Relaxed structures from a DFT study of CH2C(CH2)OH adsorbed on Cu(111)

They can include metastable forms and reference structures, such as a clean host or a free molecule. Learned potentials proposed many of the starting structures, and made any amorphous part.

A slab (C3Cu64H5O), relaxed in rev-vdW-DF2 with the first 32 atoms held:
73
Lattice="10.2041 0 0 -5.102 8.837 0 0 0 22.5" pbc="T T F"
Cu 1.276 0.736 6
Cu 3.826 0.736 6
Cu 6.378 0.736 6
Cu 8.929 0.736 6
Cu 0 2.946 6
Cu 2.551 2.946 6
Cu 5.102 2.946 6
Cu 7.653 2.946 6
Cu -1.276 5.155 6
Cu 1.275 5.155 6
Cu 3.826 5.155 6
Cu 6.378 5.155 6
Cu -2.551 7.364 6
Cu 0 7.364 6
Cu 2.551 7.364 6
Cu 5.102 7.364 6
Cu 0 0 8.083
Cu 2.551 0 8.083
Cu 5.102 0 8.083
Cu 7.653 0 8.083
Cu -1.276 2.209 8.083
Cu 1.275 2.209 8.083
Cu 3.826 2.209 8.083
Cu 6.378 2.209 8.083
Cu -2.551 4.418 8.083
Cu 0 4.418 8.083
Cu 2.551 4.418 8.083
Cu 5.102 4.418 8.083
Cu -3.827 6.628 8.083
Cu -1.276 6.628 8.083
Cu 1.276 6.628 8.083
Cu 3.826 6.628 8.083
Cu -0.03 1.494 10.137
Cu 7.617 1.493 10.138
Cu -1.306 3.702 10.138
Cu 6.347 3.701 10.134
Cu -2.582 5.91 10.138
Cu -0.036 5.906 10.14
Cu 2.517 5.903 10.143
Cu 5.069 5.904 10.142
Cu -3.855 8.119 10.138
Cu 1.239 8.117 10.14
Cu 3.795 8.119 10.144
Cu 2.538 1.502 10.236
Cu 5.05 1.48 10.164
Cu 1.262 3.683 10.167
Cu 3.775 3.689 10.168
Cu -1.312 8.14 10.164
Cu 1.172 0.724 12.167
Cu 6.364 0.75 12.182
Cu 8.87 0.754 12.205
Cu -0.066 2.967 12.183
Cu 5.096 2.988 12.153
Cu 7.615 2.969 12.205
Cu -1.322 5.174 12.205
Cu 1.224 5.193 12.196
Cu 3.792 5.198 12.191
Cu 6.34 5.176 12.211
Cu -2.607 7.361 12.182
Cu -0.029 7.359 12.192
Cu 2.513 7.383 12.207
Cu 5.052 7.372 12.207
Cu 3.837 0.7 12.35
Cu 2.493 3.019 12.362
C 3.956 0.839 14.446
C 2.602 2.977 14.462
H 4.872 1.406 14.633
C 2.745 1.569 14.595
H 3.494 3.562 14.697
H -3.364 8.767 14.748
O 1.582 0.896 14.814
H 1.67 3.391 14.855
H -1.129 8.668 14.872

A slab (C3Cu64H5O), relaxed in rev-vdW-DF2 with the first 32 atoms held:
73
Lattice="10.2041 0 0 -5.102 8.837 0 0 0 22.5" pbc="T T F"
Cu 1.276 0.736 6
Cu 3.826 0.736 6
Cu 6.378 0.736 6
Cu 8.929 0.736 6
Cu 0 2.946 6
Cu 2.551 2.946 6
Cu 5.102 2.946 6
Cu 7.653 2.946 6
Cu -1.276 5.155 6
Cu 1.275 5.155 6
Cu 3.826 5.155 6
Cu 6.378 5.155 6
Cu -2.551 7.364 6
Cu 0 7.364 6
Cu 2.551 7.364 6
Cu 5.102 7.364 6
Cu 0 0 8.083
Cu 2.551 0 8.083
Cu 5.102 0 8.083
Cu 7.653 0 8.083
Cu -1.276 2.209 8.083
Cu 1.275 2.209 8.083
Cu 3.826 2.209 8.083
Cu 6.378 2.209 8.083
Cu -2.551 4.418 8.083
Cu 0 4.418 8.083
Cu 2.551 4.418 8.083
Cu 5.102 4.418 8.083
Cu -3.827 6.628 8.083
Cu -1.276 6.628 8.083
Cu 1.276 6.628 8.083
Cu 3.826 6.628 8.083
Cu -0.03 1.488 10.141
Cu 2.521 1.49 10.141
Cu 5.067 1.495 10.137
Cu 7.621 1.488 10.137
Cu -1.307 3.699 10.145
Cu 1.247 3.7 10.144
Cu 6.343 3.7 10.137
Cu -2.586 5.911 10.136
Cu -0.028 5.911 10.141
Cu -1.312 8.121 10.137
Cu 1.242 8.12 10.134
Cu 3.794 3.721 10.168
Cu 2.539 5.901 10.179
Cu 5.049 5.922 10.217
Cu -3.875 8.11 10.163
Cu 3.814 8.103 10.181
Cu 1.248 0.782 12.195
Cu 3.792 0.758 12.204
Cu 6.335 0.768 12.2
Cu 8.885 0.784 12.187
Cu 2.5 2.947 12.197
Cu 5.076 2.946 12.189
Cu -0.042 2.968 12.209
Cu 7.621 2.959 12.212
Cu 6.385 5.147 12.169
Cu -1.306 5.173 12.208
Cu 1.213 5.165 12.189
Cu -2.561 7.387 12.184
Cu -0.05 7.388 12.198
Cu 2.463 7.41 12.167
Cu 5.122 7.432 12.348
Cu 3.771 5.118 12.354
C 3.843 5.2 14.454
C 5.232 7.312 14.451
C 4.01 6.605 14.593
H 6.138 6.732 14.649
H 4.722 4.599 14.701
H 3.027 8.26 14.744
H 2.899 4.801 14.834
O 2.853 7.296 14.8
H 5.264 8.326 14.862
